Relaxed crystal structures

MgTi11O20 (Cm), relaxed in r2SCAN+U:
{"group": "Cm", "cell": {"a": 7.582, "b": 19.996, "c": 5.304, "beta": 110.71}, "sites": [["Mg", "2a", -0.0064, 0, -0.0109], ["Ti", "2a", 0.4933, 0, 0.0038], ["Ti", "4b", 0.3029, 0.2499, 0.2266], ["Ti", "4b", 0.3251, 0.0942, 0.3398], ["Ti", "4b", 0.3325, 0.4069, 0.3457], ["Ti", "4b", 0.4681, 0.1563, 0.8864], ["Ti", "4b", 0.4669, 0.3443, 0.8829], ["O", "2a", 0.2902, 0, 0.1319], ["O", "2a", 0.7708, 0, 0.1489], ["O", "4b", 0.0137, 0.2503, 0.069], ["O", "4b", 0.0571, 0.4096, 0.2387], ["O", "4b", 0.0503, 0.0899, 0.2307], ["O", "4b", 0.2385, 0.3399, 0.9951], ["O", "4b", 0.251, 0.1605, 0.9911], ["O", "4b", 0.3733, 0.3185, 0.5096], ["O", "4b", 0.3808, 0.1845, 0.5324], ["O", "4b", 0.4189, 0.4328, 0.6901], ["O", "4b", 0.4301, 0.0656, 0.7288]]}

Ti15VO24 (P1), relaxed in r2SCAN+U:
{"group": "P1", "cell": {"a": 5.546, "b": 9.172, "c": 9.155, "alpha": 68.47, "beta": 85.46, "gamma": 84.95}, "sites": [["Ti", "1a", 0, 0, 0], ["Ti", "1a", -0.0115, 0.2507, 0.2552], ["Ti", "1a", 0.3886, 0.3569, 0.353], ["Ti", "1a", 0.41, 0.857, 0.8533], ["Ti", "1a", 0.3963, 0.1052, 0.1027], ["Ti", "1a", 0.4117, 0.6023, 0.6018], ["Ti", "1a", 0.505, 0.7507, 0.2539], ["Ti", "1a", 0.5043, 0.2507, 0.748], ["Ti", "1a", 0.5021, 0.4987, 0.0011], ["Ti", "1a", 0.4941, 1.004, 0.5054], ["Ti", "1a", 0.9056, 0.6048, 0.1023], ["Ti", "1a", 0.9033, 0.1062, 0.602], ["Ti", "1a", 0.9101, 0.3565, 0.8516], ["Ti", "1a", 0.9032, 0.851, 0.3528], ["Ti", "1a", 1.0051, 0.7539, 0.7536], ["V", "1a", 0.007, 0.5047, 0.5084], ["O", "1a", 0.055, 0.8007, 0.9529], ["O", "1a", 0.0375, 0.2126, 0.0446], ["O", "1a", 0.0411, 0.296, 0.4612], ["O", "1a", 0.0622, 0.7049, 0.563], ["O", "1a", 0.1918, 0.4573, 0.1473], ["O", "1a", 0.2035, 0.9102, 0.1971], ["O", "1a", 0.2091, 0.9555, 0.6471], ["O", "1a", 0.1952, 0.3958, 0.7184], ["O", "1a", 0.3694, 0.649, 0.8092], ["O", "1a", 0.3396, 0.1584, 0.3018], ["O", "1a", 0.3599, 0.0484, 0.8974], ["O", "1a", 0.3614, 0.5541, 0.3956], ["O", "1a", 0.5629, 0.6983, 0.0519], ["O", "1a", 0.5477, 0.8035, 0.4569], ["O", "1a", 0.5455, 0.2074, 0.5563], ["O", "1a", 0.547, 0.2937, 0.9554], ["O", "1a", 0.6958, 0.4548, 0.6609], ["O", "1a", 0.7001, 0.3953, 0.2036], ["O", "1a", 0.7115, 0.9071, 0.7059], ["O", "1a", 0.695, 0.9507, 0.1507], ["O", "1a", 0.8629, 0.542, 0.8997], ["O", "1a", 0.8606, 0.6588, 0.3003], ["O", "1a", 0.8429, 0.0465, 0.4005], ["O", "1a", 0.8637, 0.1522, 0.8073]]}
